Computed properties of Ti15Ru (Pm-3m)

Ti15Ru was modelled from Ta15Ru (Pm-3m; itself a constructed crystal) by replacing Ta by Ti.

VASP relaxed the cell in r2SCAN, with PBE PAW potentials (Ti_sv, Ru_pv), a 450 eV cutoff, Gaussian smearing of 0.1 eV. A copy was also relaxed with PBEsol (VASP), the machine-learned potential PET-OMat-S and SG4 (VASP).

Computing times, on virtual CPUs of a shared Intel Xeon server
Method | k-points | One run
r2SCAN (VASP) | 5×5×5 | not given
PBEsol (VASP) | 5×5×5 | not given
SG4 (VASP) | 5×5×5 | not given
PET-OMat-S | n/a | under 1 s on 1 CPU
PBEsol+DMFT (w2dynamics) | 6×6×6 | 12 min on 16 CPUs
One run is the wall time to compute the 16-atom cell from scratch, at fixed geometry with those k-points, plus any analysis of its bands, orbitals and charges, which differs between methods. DMFT's k-points and times are for primitive cells, which can have fewer atoms, and one run covers its bands and all the iterations of its loop.

A machine-learned potential finds that this structure, once disturbed, distorts and gains at least 13 meV per atom. SG4 is a GGA for solids, built on the semiclassical atom's expansion to fourth order. The density of states is a broadened average over interpolated bands, and can be 20% or more from the value at the Fermi level itself.

The crystal is cubic (Pm-3m). Its primitive cell in POSCAR format:
Ti15Ru
1.0
6.4668 0 0
0 6.4668 0
0 0 6.4668
Ru Ti
1 15
Direct
0.5 0.5 0.5
0 0 0
0 0.5 0.5
0.5 0 0.5
0.5 0.5 0
0.5 0 0
0 0.5 0
0 0 0.5
0.2664 0.2664 0.2664
0.7336 0.7336 0.7336
0.7336 0.2664 0.2664
0.2664 0.7336 0.7336
0.7336 0.7336 0.2664
0.2664 0.2664 0.7336
0.2664 0.7336 0.2664
0.7336 0.2664 0.7336

Method | Formation energy (eV/atom) | Volume per atom (Å³) | Bulk modulus (GPa) | Density of states within 0.4 eV of E_F (states/eV per atom)
r2SCAN | −0.023 | 16.90 | n/a | 1.68
PBEsol | −0.036 | 16.21 | n/a | 1.77
PET-OMat-S | −0.033 | 17.01 | 101 | n/a
SG4 | −0.030 | 16.34 | n/a | 1.78

It has no band gap in r2SCAN, and the states at the Fermi level are mainly Ti d. Dynamical mean-field theory (PBEsol+DMFT in w2dynamics; U = 4.7 eV and J = 0.62 eV on Ru d; U = 3.7 eV and J = 0.57 eV on Ti d) describes the paramagnet at 600 K. Such results depend on U and J. The paramagnet is a Fermi liquid. It has a mass enhancement of 1.2 and no large unscreened d moment.

At 0 K, PET-OMat-S finds it unstable, with imaginary vibration at the zone centre (down to 123i cm⁻¹).